Relaxed point defects in Sr3Fe2O6 (Cc)

Each is one defect in a periodic cell, named by the atoms that it adds and removes. Nearby atoms may have rearranged, and its site needn't be the most stable one. Unless it was free, the lattice is the bulk crystal's, which may come from another functional.

One interstitial O atom (Fe16O49Sr24, net moment 1.1 μB), relaxed in r2SCAN+U with the lattice free:
89
Lattice="-0.0312 5.5049 5.4552 -0.0347 -5.5399 5.4911 20.8112 -0.0111 5.4639" pbc="T T T"
O 3.594 0.031 1.041
O 0.231 0.034 1.308
Fe 4.058 1.419 2.649
Sr 1.94 -1.451 2.768
O 0.094 0.059 3.955
O 3.753 0.071 3.962
O 0.182 2.725 3.986
O 3.553 2.998 3.999
O 3.949 -2.932 4.06
O 10.335 -0.041 4.061
Fe 14.378 1.033 5.193
Sr 1.862 -3.992 5.369
Sr 12.017 -1.474 5.431
Fe -0.024 -1.372 5.371
O 1.949 -1.381 5.388
Fe 3.896 -1.416 5.438
O 5.909 -1.369 5.395
Sr 5.707 1.238 5.427
Sr 8.441 -1.397 5.452
Sr 1.927 1.259 5.466
O 8.109 1.309 5.475
Fe 10.055 1.356 5.455
Fe 4.089 4.041 5.475
O 12.732 1.678 5.58
O 14.343 -0.647 6.087
O -0.026 0.009 6.747
O 0.214 2.778 6.719
O 0.01 -2.824 6.81
O 3.757 -2.812 6.818
O 10.259 -2.774 6.826
O 10.368 -0.023 6.817
O 3.857 2.745 6.765
O 10.224 2.771 6.83
O 3.934 -0.028 6.948
Fe 14.377 -1.069 7.93
Sr 1.839 -1.351 7.986
Sr 16.372 1.499 7.969
O 16.245 -1.588 8.143
Sr 5.722 -1.434 8.104
Sr 19.112 -1.415 8.129
O 18.707 1.325 8.112
Fe -0.048 1.357 8.124
Fe 3.932 1.405 8.102
Fe 20.633 1.367 8.106
Sr 8.436 -4.174 8.185
O 5.913 -4.148 8.187
Sr 11.994 -4.102 8.199
Fe 10.058 -1.398 8.187
O 8.119 -1.342 8.155
Sr 8.412 1.335 8.186
Sr 12.003 1.425 8.167
O 8.069 4.15 8.152
Fe 10.02 4.116 8.171
O 2.129 1.181 8.31
O 5.798 1.26 8.257
Sr 5.675 4.126 8.257
O 12.767 -1.76 8.354
O 12.811 3.752 8.368
O 14.335 -4.891 8.837
O 14.332 0.602 8.829
O 20.781 -2.773 9.474
O 0.051 -0.067 9.53
O 10.197 2.746 9.511
O 10.203 -2.803 9.563
O 10.349 -0.031 9.554
Sr 16.376 -1.509 10.687
Fe 14.322 1.01 10.671
Sr 16.383 4.011 10.711
Sr 19.091 -4.131 10.808
O 18.711 -1.354 10.836
O 5.891 -1.293 10.764
Fe 20.652 4.116 10.844
O 16.208 -3.973 10.917
Sr 11.982 -1.488 10.912
Sr 8.397 -1.394 10.908
O 8.114 1.312 10.914
Fe 10.063 1.341 10.919
Sr 19.109 1.321 10.855
Sr 5.704 1.404 10.925
O 16.179 1.563 10.891
O 18.732 4.109 10.889
O 12.656 1.625 11.043
O 14.316 -0.663 11.573
O 10.296 -0.074 12.319
Fe 14.366 -1.069 13.417
Sr 16.368 1.456 13.422
Sr 19.068 -1.36 13.524
O 16.24 -1.573 13.645
O 18.718 1.343 13.563
